Relaxed point defects in Ga2O3 (R-3c)

Each is one defect in a periodic cell, named by the atoms that it adds and removes. Nearby atoms may have rearranged, and its site needn't be the most stable one. Unless it was free, the lattice is the bulk crystal's, which may come from another functional.

One interstitial H atom (Ga32HO48, charge +1), loosely relaxed in r2SCAN:
81
Lattice="-4.9846 -8.6336 0 -9.9692 0 0 -4.9846 -2.8779 -8.9609" pbc="T T T"
Ga -12.439 -4.31 -8.703
Ga -7.505 -4.328 -8.672
Ga -14.951 -8.613 -8.646
Ga -9.976 -8.626 -8.65
O -6.805 -2.737 -7.852
O -13.99 -10.052 -7.825
O -8.997 -10.075 -7.813
O -11.709 -8.761 -7.817
O -16.697 -8.731 -7.846
O -9.213 -7.058 -7.827
O -14.198 -7.029 -7.812
O -11.487 -5.742 -7.829
O -6.478 -5.721 -7.816
O -9.224 -4.446 -7.828
O -11.695 -2.738 -7.846
O -14.143 -4.362 -7.745
Ga -5.128 -2.814 -7.079
Ga -12.456 -7.18 -6.999
Ga -7.476 -7.162 -7.001
Ga -9.964 -2.877 -7.005
Ga -17.394 -9.999 -6.471
H -13.247 -3.589 -6.461
Ga -12.497 -10.048 -6.409
Ga -9.971 -5.757 -6.413
Ga -14.946 -5.748 -6.382
O -13.278 -2.971 -5.677
O -15.707 -10.199 -5.591
O -10.712 -10.232 -5.602
O -13.226 -8.491 -5.58
O -8.228 -8.513 -5.595
O -15.935 -7.189 -5.584
O -10.948 -7.199 -5.583
O -13.203 -5.867 -5.563
O -8.231 -5.889 -5.59
O -10.716 -4.2 -5.567
O -5.728 -4.152 -5.586
O -8.458 -2.873 -5.585
Ga -14.962 -8.629 -4.752
Ga -9.96 -8.644 -4.778
Ga -7.493 -4.324 -4.762
Ga -12.373 -4.399 -4.616
Ga -12.46 -7.225 -4.165
Ga -7.475 -7.196 -4.167
Ga -9.955 -2.874 -4.168
Ga -5.05 -2.908 -4.131
O -11.467 -8.658 -3.36
O -9.209 -7.342 -3.352
O -6.719 -5.62 -3.351
O -4.206 -1.357 -3.41
O -6.499 -8.638 -3.347
O -14.197 -7.32 -3.34
O -11.706 -5.668 -3.291
O -8.995 -4.326 -3.341
O -3.998 -4.306 -3.349
O -11.685 -3.021 -3.321
O -6.758 -3.011 -3.338
O -9.219 -1.303 -3.346
Ga -9.951 -5.773 -2.509
Ga -4.987 -5.757 -2.516
Ga -7.491 -1.432 -2.527
Ga -2.491 -1.445 -2.529
Ga -14.965 -8.63 -1.933
Ga -9.973 -8.637 -1.945
Ga -12.457 -4.318 -1.871
Ga -7.487 -4.312 -1.927
O -13.218 -8.76 -1.117
O -8.242 -8.775 -1.132
O -10.718 -7.071 -1.106
O -5.749 -7.069 -1.096
O -13.453 -5.755 -1.097
O -8.461 -5.747 -1.102
O -10.72 -4.449 -1.09
O -5.746 -4.447 -1.112
O -8.246 -2.738 -1.09
O -3.255 -2.748 -1.101
O -10.942 -1.434 -1.084
O -5.959 -1.45 -1.13
Ga -12.456 -7.195 -0.309
Ga -7.499 -7.192 -0.298
Ga -9.974 -2.879 -0.271
Ga -4.996 -2.884 -0.276

One interstitial H atom (Ga32HO48, charge -1), loosely relaxed in r2SCAN:
81
Lattice="-4.9846 -8.6336 0 -9.9692 0 0 -4.9846 -2.8779 -8.9609" pbc="T T T"
Ga -14.953 -8.634 -8.764
Ga -9.97 -8.626 -8.644
Ga -12.451 -4.32 -8.644
Ga -7.479 -4.323 -8.644
O -13.985 -10.072 -7.874
O -11.724 -8.781 -7.871
O -16.68 -8.75 -7.873
O -14.188 -7.078 -7.872
O -6.468 -5.765 -7.871
O -11.709 -2.722 -7.87
O -8.992 -10.074 -7.838
O -9.227 -7.069 -7.785
O -11.474 -5.741 -7.788
O -9.198 -4.457 -7.789
O -14.193 -4.441 -7.836
O -6.715 -2.751 -7.836
Ga -12.462 -7.206 -7.036
Ga -7.464 -7.193 -7.035
Ga -9.972 -2.871 -7.036
Ga -4.982 -2.88 -7.008
Ga -17.441 -10.074 -6.44
Ga -12.463 -10.072 -6.439
Ga -14.952 -5.762 -6.44
Ga -9.968 -5.757 -6.168
O -11.017 -7.336 -5.652
O -8.074 -5.879 -5.653
O -10.809 -4.058 -5.653
O -15.711 -10.172 -5.613
O -10.728 -10.216 -5.602
O -13.244 -8.527 -5.612
O -8.225 -8.513 -5.609
O -15.901 -7.211 -5.611
O -13.223 -5.892 -5.609
O -5.728 -4.19 -5.601
O -13.445 -2.87 -5.6
O -8.455 -2.87 -5.608
Ga -9.952 -8.663 -4.753
Ga -14.952 -8.636 -4.775
Ga -12.489 -4.32 -4.753
Ga -7.461 -4.291 -4.753
H -9.966 -5.757 -4.482
Ga -12.474 -7.222 -4.206
Ga -7.446 -7.195 -4.205
Ga -9.982 -2.851 -4.204
Ga -4.981 -2.879 -4.184
O -11.479 -8.643 -3.352
O -6.489 -8.644 -3.36
O -14.206 -7.324 -3.358
O -6.711 -5.622 -3.351
O -9.205 -1.299 -3.357
O -9.125 -7.456 -3.305
O -11.862 -5.635 -3.305
O -4.033 -4.303 -3.348
O -8.915 -4.177 -3.307
O -11.709 -3.002 -3.35
O -6.689 -2.988 -3.347
O -4.223 -1.343 -3.346
Ga -9.966 -5.756 -2.796
Ga -4.981 -5.753 -2.52
Ga -7.47 -1.443 -2.52
Ga -2.493 -1.441 -2.52
Ga -14.952 -8.635 -1.952
Ga -9.961 -8.643 -1.923
Ga -12.47 -4.322 -1.924
Ga -7.473 -4.309 -1.923
O -10.736 -7.057 -1.171
O -8.46 -5.774 -1.17
O -10.708 -4.445 -1.173
O -13.218 -8.763 -1.124
O -8.225 -8.794 -1.089
O -5.741 -7.073 -1.123
O -13.467 -5.749 -1.088
O -5.746 -4.437 -1.087
O -3.254 -2.764 -1.086
O -8.21 -2.733 -1.089
O -10.942 -1.44 -1.122
O -5.948 -1.441 -1.085
Ga -12.454 -7.192 -0.316
Ga -7.482 -7.194 -0.315
Ga -9.964 -2.889 -0.316
Ga -4.982 -2.88 -0.197

One interstitial H atom (Ga32HO48, charge +1), loosely relaxed in HSE06:
81
Lattice="-4.9846 -8.6336 0 -9.9692 0 0 -4.9846 -2.8779 -8.9609" pbc="T T T"
Ga -12.443 -4.312 -8.693
Ga -7.505 -4.329 -8.672
Ga -14.95 -8.616 -8.639
Ga -9.977 -8.626 -8.642
O -6.807 -2.737 -7.855
O -13.99 -10.058 -7.826
O -8.996 -10.073 -7.813
O -11.71 -8.759 -7.816
O -16.696 -8.731 -7.843
O -9.212 -7.056 -7.828
O -14.197 -7.028 -7.816
O -11.485 -5.745 -7.83
O -6.477 -5.72 -7.818
O -9.222 -4.443 -7.828
O -11.695 -2.736 -7.848
O -14.148 -4.355 -7.743
Ga -5.131 -2.809 -7.089
Ga -12.456 -7.179 -7.003
Ga -7.473 -7.158 -7.006
Ga -9.968 -2.879 -7.006
Ga -17.39 -9.997 -6.466
H -13.25 -3.582 -6.453
Ga -12.5 -10.045 -6.404
Ga -9.971 -5.756 -6.407
Ga -14.943 -5.745 -6.379
O -13.271 -2.969 -5.674
O -15.703 -10.196 -5.591
O -10.713 -10.234 -5.605
O -13.227 -8.493 -5.58
O -8.226 -8.511 -5.596
O -15.933 -7.184 -5.584
O -10.948 -7.2 -5.583
O -13.202 -5.871 -5.563
O -8.229 -5.89 -5.591
O -10.713 -4.204 -5.563
O -5.729 -4.152 -5.587
O -8.456 -2.873 -5.585
Ga -14.962 -8.627 -4.759
Ga -9.958 -8.646 -4.784
Ga -7.492 -4.325 -4.768
Ga -12.373 -4.401 -4.619
Ga -12.463 -7.227 -4.164
Ga -7.472 -7.196 -4.162
Ga -9.956 -2.874 -4.166
Ga -5.049 -2.914 -4.128
O -11.468 -8.659 -3.362
O -9.208 -7.34 -3.351
O -6.719 -5.62 -3.351
O -4.212 -1.36 -3.411
O -6.497 -8.64 -3.346
O -14.197 -7.323 -3.338
O -11.705 -5.668 -3.294
O -8.992 -4.324 -3.339
O -3.997 -4.31 -3.347
O -11.684 -3.023 -3.319
O -6.757 -3.01 -3.337
O -9.221 -1.304 -3.347
Ga -9.952 -5.771 -2.513
Ga -4.988 -5.759 -2.521
Ga -7.494 -1.432 -2.534
Ga -2.496 -1.446 -2.538
Ga -14.963 -8.631 -1.925
Ga -9.976 -8.635 -1.941
Ga -12.458 -4.319 -1.861
Ga -7.484 -4.313 -1.92
O -13.215 -8.762 -1.116
O -8.245 -8.775 -1.135
O -10.721 -7.07 -1.109
O -5.75 -7.07 -1.095
O -13.453 -5.757 -1.095
O -8.462 -5.748 -1.102
O -10.72 -4.45 -1.085
O -5.744 -4.447 -1.109
O -8.246 -2.739 -1.09
O -3.257 -2.75 -1.102
O -10.943 -1.435 -1.087
O -5.963 -1.447 -1.129
Ga -12.456 -7.196 -0.314
Ga -7.498 -7.193 -0.304
Ga -9.975 -2.877 -0.277
Ga -4.996 -2.882 -0.28

One interstitial H atom (Ga32HO48, charge -1), relaxed in HSE06:
81
Lattice="-4.9846 -8.6336 0 -9.9692 0 0 -4.9846 -2.8779 -8.9609" pbc="T T T"
Ga -14.952 -8.635 -8.762
Ga -9.966 -8.629 -8.643
Ga -12.455 -4.321 -8.643
Ga -7.479 -4.319 -8.644
O -13.984 -10.076 -7.872
O -11.717 -8.782 -7.866
O -16.681 -8.75 -7.871
O -14.188 -7.075 -7.871
O -6.47 -5.759 -7.866
O -11.714 -2.725 -7.864
O -8.994 -10.076 -7.835
O -9.223 -7.074 -7.799
O -11.48 -5.743 -7.801
O -9.195 -4.45 -7.8
O -14.193 -4.437 -7.834
O -6.713 -2.753 -7.834
Ga -12.46 -7.203 -7.046
Ga -7.467 -7.192 -7.045
Ga -9.973 -2.875 -7.045
Ga -4.982 -2.879 -7.009
Ga -17.442 -10.071 -6.434
Ga -12.464 -10.075 -6.434
Ga -14.95 -5.762 -6.435
Ga -9.968 -5.759 -6.167
O -11.019 -7.326 -5.652
O -8.083 -5.884 -5.653
O -10.802 -4.067 -5.654
O -15.71 -10.173 -5.612
O -10.73 -10.214 -5.599
O -13.243 -8.528 -5.612
O -8.229 -8.512 -5.607
O -15.901 -7.21 -5.611
O -13.221 -5.89 -5.607
O -5.727 -4.193 -5.599
O -13.444 -2.868 -5.597
O -8.453 -2.875 -5.607
Ga -9.956 -8.663 -4.759
Ga -14.952 -8.636 -4.785
Ga -12.49 -4.315 -4.759
Ga -7.456 -4.295 -4.759
H -9.967 -5.758 -4.479
Ga -12.478 -7.22 -4.2
Ga -7.444 -7.199 -4.2
Ga -9.978 -2.852 -4.2
Ga -4.982 -2.878 -4.175
O -11.48 -8.639 -3.353
O -6.49 -8.646 -3.363
O -14.207 -7.322 -3.36
O -6.713 -5.624 -3.352
O -11.705 -3.002 -3.353
O -9.204 -1.3 -3.36
O -9.131 -7.449 -3.304
O -11.852 -5.63 -3.306
O -4.032 -4.304 -3.348
O -8.915 -4.188 -3.306
O -6.691 -2.985 -3.348
O -4.223 -1.341 -3.347
Ga -9.966 -5.756 -2.795
Ga -4.984 -5.753 -2.525
Ga -7.469 -1.44 -2.525
Ga -2.492 -1.444 -2.526
Ga -14.952 -8.636 -1.95
Ga -9.96 -8.639 -1.914
Ga -12.466 -4.322 -1.914
Ga -7.474 -4.311 -1.913
O -10.738 -7.065 -1.158
O -8.453 -5.772 -1.158
O -10.711 -4.441 -1.16
O -13.221 -8.761 -1.125
O -8.22 -8.789 -1.094
O -5.741 -7.077 -1.125
O -13.464 -5.755 -1.092
O -5.746 -4.439 -1.088
O -3.253 -2.765 -1.089
O -8.216 -2.732 -1.093
O -10.94 -1.439 -1.124
O -5.95 -1.439 -1.087
Ga -12.455 -7.196 -0.316
Ga -7.479 -7.193 -0.316
Ga -9.968 -2.885 -0.317
Ga -4.982 -2.879 -0.199

One interstitial H atom (Ga32HO48, atomic moments summing to 0.8 μB), loosely relaxed in HSE06:
81
Lattice="-4.9846 -8.6336 0 -9.9692 0 0 -4.9846 -2.8779 -8.9609" pbc="T T T"
Ga -12.445 -4.311 -8.692
Ga -7.506 -4.331 -8.673
Ga -14.95 -8.616 -8.638
Ga -9.978 -8.625 -8.643
O -6.807 -2.738 -7.86
O -13.992 -10.058 -7.829
O -8.999 -10.07 -7.815
O -11.712 -8.756 -7.817
O -16.694 -8.73 -7.839
O -9.212 -7.058 -7.828
O -14.198 -7.03 -7.815
O -11.487 -5.745 -7.833
O -6.48 -5.722 -7.822
O -9.221 -4.441 -7.826
O -11.692 -2.736 -7.85
O -14.148 -4.351 -7.742
Ga -5.134 -2.806 -7.092
Ga -12.456 -7.177 -7.002
Ga -7.474 -7.157 -7.005
Ga -9.968 -2.879 -7.006
Ga -17.387 -9.995 -6.469
Ga -12.501 -10.045 -6.403
Ga -9.97 -5.759 -6.408
Ga -14.941 -5.742 -6.378
H -13.25 -3.569 -6.444
O -13.256 -2.967 -5.665
O -15.702 -10.193 -5.593
O -10.714 -10.232 -5.607
O -13.228 -8.495 -5.579
O -8.226 -8.514 -5.597
O -15.931 -7.183 -5.582
O -10.944 -7.202 -5.582
O -13.2 -5.87 -5.561
O -8.229 -5.888 -5.592
O -10.709 -4.209 -5.563
O -5.731 -4.153 -5.586
O -8.456 -2.873 -5.583
Ga -14.963 -8.627 -4.757
Ga -9.957 -8.648 -4.784
Ga -7.492 -4.326 -4.767
Ga -12.368 -4.404 -4.615
Ga -12.464 -7.229 -4.164
Ga -7.474 -7.196 -4.163
Ga -9.957 -2.875 -4.167
Ga -5.052 -2.915 -4.128
O -11.471 -8.659 -3.362
O -3.999 -4.313 -3.35
O -4.214 -1.363 -3.41
O -6.501 -8.64 -3.349
O -14.197 -7.322 -3.336
O -9.209 -7.34 -3.35
O -11.703 -5.668 -3.298
O -6.72 -5.623 -3.349
O -8.996 -4.325 -3.34
O -11.684 -3.021 -3.319
O -6.757 -3.009 -3.333
O -9.221 -1.307 -3.347
Ga -9.951 -5.771 -2.514
Ga -4.988 -5.759 -2.522
Ga -7.494 -1.432 -2.533
Ga -2.498 -1.446 -2.54
Ga -14.964 -8.632 -1.926
Ga -9.977 -8.636 -1.939
Ga -12.458 -4.318 -1.86
Ga -7.484 -4.313 -1.92
O -13.217 -8.76 -1.118
O -8.245 -8.774 -1.135
O -10.722 -7.07 -1.112
O -5.751 -7.072 -1.098
O -13.45 -5.756 -1.094
O -8.46 -5.748 -1.101
O -10.72 -4.45 -1.087
O -5.743 -4.445 -1.111
O -3.257 -2.751 -1.102
O -8.246 -2.742 -1.09
O -10.942 -1.435 -1.087
O -5.96 -1.447 -1.124
Ga -12.456 -7.197 -0.314
Ga -7.497 -7.194 -0.305
Ga -9.975 -2.879 -0.277
Ga -4.995 -2.882 -0.279
